Relaxed structures: bilayer LuAgP2Se6

The layers stand free in vacuum.

One layer alone (1 Ag, 1 Lu, 2 P and 6 Se atoms), relaxed in r2SCAN+rVV10:
10
Lattice="6.5396 0 0 -3.2698 5.6634 0 0 0 25.92" pbc="T T F"
Se -0.971 1.925 14.553
Se 2.088 3.86 14.553
Se -1.117 5.542 14.553
P 0 3.776 15.208
Lu 0 0 16.344
Ag 3.27 1.888 16.302
P 0 3.776 17.459
Se 0.991 1.935 18.11
Se -2.089 3.838 18.11
Se 1.098 5.554 18.11
